Relaxed structures: P-3m1 PtSe2(0001) on Cmcm InVO4(010)

6 cells of PtSe2(0001) on 2 of InVO4(010), with [1-100] along [001]; the film is strained by +2.8% and +2.5% in the plane and −4.0% along its normal. The learned potential PET-MAD placed the film on the substrate, for up to three pairs of terminations. DFT then relaxed up to 6 Å on each side of the interface, with the rest of the substrate held and the rest of the film rigid, and the same atoms of each slab alone.

The interface (20 In, 80 O, 18 Pt, 36 Se and 20 V atoms), relaxed in r2SCAN+rVV10:
174
Lattice="0 6.6208 0 -11.5021 0 0 0 0 50.4" pbc="T T F"
O -8.62 3.614 7.133
O -2.869 3.614 7.133
O -8.618 6.29 7.107
O -2.867 6.29 7.107
V -8.63 4.961 8.015
V -2.878 4.961 8.015
O -10.195 4.968 9.034
O -4.444 4.968 9.034
O -7.081 4.967 9.057
O -1.33 4.967 9.057
In -5.759 3.351 9.347
In -0.008 3.351 9.347
In -5.761 6.582 9.345
In -0.01 6.582 9.345
O -10.162 1.654 9.397
O -7.106 1.655 9.395
O -4.411 1.654 9.397
O -1.355 1.655 9.395
V -8.633 1.656 10.353
V -2.882 1.656 10.353
O -8.629 0.321 11.335
O -2.878 0.321 11.335
O -8.631 2.993 11.334
O -2.88 2.993 11.334
O -11.5 3.579 11.451
O -5.749 3.579 11.451
O -5.75 6.355 11.45
O 0.001 6.355 11.45
V -5.75 4.967 12.356
V 0.001 4.967 12.356
O -10.026 4.966 13.308
O -7.227 4.966 13.308
O -4.275 4.966 13.308
O -1.476 4.966 13.308
In -8.627 0 13.491
In -2.876 0 13.491
In -8.627 3.31 13.491
In -2.876 3.31 13.491
O -10.026 1.655 13.675
O -7.227 1.655 13.675
O -4.275 1.655 13.675
O -1.476 1.655 13.675
V -5.751 1.655 14.654
V 0 1.655 14.654
O -5.751 0.284 15.601
O 0 0.284 15.601
O -5.751 3.027 15.601
O 0 3.027 15.601
O -8.627 3.594 15.605
O -2.876 3.594 15.605
O -8.627 6.337 15.605
O -2.876 6.337 15.605
V -8.627 4.966 16.552
V -2.876 4.966 16.552
O -10.102 4.966 17.531
O -7.151 4.966 17.531
O -4.351 4.966 17.531
O -1.4 4.966 17.531
In -5.751 0 17.714
In 0 0 17.714
In -5.751 3.31 17.714
In 0 3.31 17.714
O -10.102 1.655 17.898
O -7.151 1.655 17.898
O -4.351 1.655 17.898
O -1.4 1.655 17.898
V -8.627 1.655 18.877
V -2.876 1.655 18.877
O -8.627 0.284 19.824
O -2.876 0.284 19.824
O -8.627 3.027 19.824
O -2.876 3.027 19.824
O -5.751 3.594 19.828
O 0 3.594 19.828
O -5.751 6.337 19.828
O 0 6.337 19.828
V -5.751 4.966 20.775
V 0 4.966 20.775
O -10.026 4.966 21.754
O -7.227 4.966 21.754
O -4.275 4.966 21.754
O -1.476 4.966 21.754
In -8.627 0 21.938
In -2.876 0 21.938
In -8.627 3.31 21.938
In -2.876 3.31 21.938
O -10.026 1.655 22.121
O -7.227 1.655 22.121
O -4.275 1.655 22.121
O -1.476 1.655 22.121
V -5.751 1.645 23.077
V 0 1.661 23.063
O -11.498 3.074 23.935
O -5.75 0.247 23.975
O -11.499 0.268 23.969
O -5.752 3.018 24.012
O -8.63 3.621 24.093
O -2.872 3.62 24.092
O -8.603 6.301 24.094
O -2.897 6.299 24.095
V -8.62 4.961 25.072
V -2.88 4.958 25.072
In -11.495 3.311 26.023
O -10.143 4.986 26.032
O -1.354 4.982 26.028
In -0.003 0.05 26.064
In -5.754 3.235 26.112
O -7.111 4.933 26.057
O -4.389 4.93 26.057
In -5.747 6.612 26.069
O -10.177 1.686 26.279
O -1.325 1.695 26.252
O -7.079 1.597 26.415
O -4.423 1.605 26.411
V -8.681 1.639 27.347
V -2.813 1.637 27.328
O -2.65 0.283 28.207
O -8.671 2.994 28.23
O -2.81 2.976 28.237
O -8.834 0.303 28.256
Se -11.419 1.456 30.527
Se -3.796 1.447 30.632
Se -7.53 1.451 30.621
Se -5.663 4.744 30.584
Se -9.501 4.767 30.554
Se -1.83 4.765 30.556
Pt -9.498 2.558 31.808
Pt -1.831 2.556 31.815
Pt -11.415 5.863 31.812
Pt -7.584 5.861 31.84
Pt -3.746 5.861 31.846
Pt -5.665 2.547 31.903
Se -11.413 3.659 33.029
Se -9.5 0.346 33.053
Se -5.665 0.328 33.098
Se -1.829 0.345 33.057
Se -7.618 3.657 33.088
Se -3.714 3.654 33.094
Se -11.415 1.442 35.567
Se -7.581 1.442 35.567
Se -3.747 1.442 35.567
Se -9.498 4.752 35.567
Se -5.664 4.752 35.567
Se -1.83 4.752 35.567
Pt -9.498 2.544 36.816
Pt -5.664 2.544 36.816
Pt -1.83 2.544 36.816
Pt -11.415 5.854 36.816
Pt -7.581 5.854 36.816
Pt -3.747 5.854 36.816
Se -9.498 0.335 38.065
Se -5.664 0.335 38.065
Se -1.83 0.335 38.065
Se -11.415 3.645 38.065
Se -7.581 3.645 38.065
Se -3.747 3.645 38.065
Se -11.413 1.433 40.706
Se -7.579 1.433 40.706
Se -3.745 1.433 40.706
Se -9.496 4.743 40.706
Se -5.662 4.743 40.706
Se -1.828 4.743 40.706
Pt -9.495 2.534 41.942
Pt -5.66 2.534 41.942
Pt -1.827 2.534 41.942
Pt -11.412 5.845 41.942
Pt -7.577 5.845 41.942
Pt -3.744 5.845 41.942
Se -9.495 0.326 43.194
Se -5.661 0.326 43.194
Se -1.827 0.326 43.194
Se -11.412 3.636 43.194
Se -7.578 3.636 43.194
Se -3.744 3.636 43.194

The strained slab of P-3m1 PtSe2(0001) alone (18 Pt and 36 Se atoms), relaxed in r2SCAN+rVV10:
54
Lattice="0 6.6208 0 -11.5021 0 0 0 0 25.92" pbc="T T F"
Se -11.413 1.424 6.578
Se -7.579 1.424 6.578
Se -3.745 1.424 6.578
Se -9.496 4.734 6.578
Se -5.662 4.734 6.578
Se -1.828 4.734 6.578
Pt -9.497 2.526 7.83
Pt -5.663 2.526 7.83
Pt -1.829 2.526 7.83
Pt -11.414 5.837 7.83
Pt -7.58 5.837 7.83
Pt -3.746 5.837 7.83
Se -9.497 0.317 9.067
Se -5.663 0.317 9.067
Se -1.829 0.317 9.067
Se -11.414 3.628 9.067
Se -7.58 3.628 9.067
Se -3.746 3.628 9.067
Se -11.412 1.427 11.716
Se -7.578 1.427 11.716
Se -3.744 1.427 11.716
Se -9.495 4.737 11.716
Se -5.661 4.737 11.716
Se -1.827 4.737 11.716
Pt -9.495 2.529 12.965
Pt -5.661 2.529 12.965
Pt -1.827 2.529 12.965
Pt -11.412 5.839 12.965
Pt -7.578 5.839 12.965
Pt -3.744 5.839 12.965
Se -9.494 0.32 14.213
Se -5.66 0.32 14.213
Se -1.826 0.32 14.213
Se -11.411 3.63 14.213
Se -7.577 3.63 14.213
Se -3.743 3.63 14.213
Se -11.409 1.418 16.855
Se -7.575 1.418 16.855
Se -3.741 1.418 16.855
Se -9.492 4.728 16.855
Se -5.659 4.728 16.855
Se -1.824 4.728 16.855
Pt -9.491 2.519 18.09
Pt -5.657 2.519 18.09
Pt -1.823 2.519 18.09
Pt -11.408 5.829 18.09
Pt -7.574 5.829 18.09
Pt -3.74 5.829 18.09
Se -9.491 0.31 19.342
Se -5.657 0.31 19.342
Se -1.823 0.31 19.342
Se -11.408 3.621 19.342
Se -7.574 3.621 19.342
Se -3.74 3.621 19.342
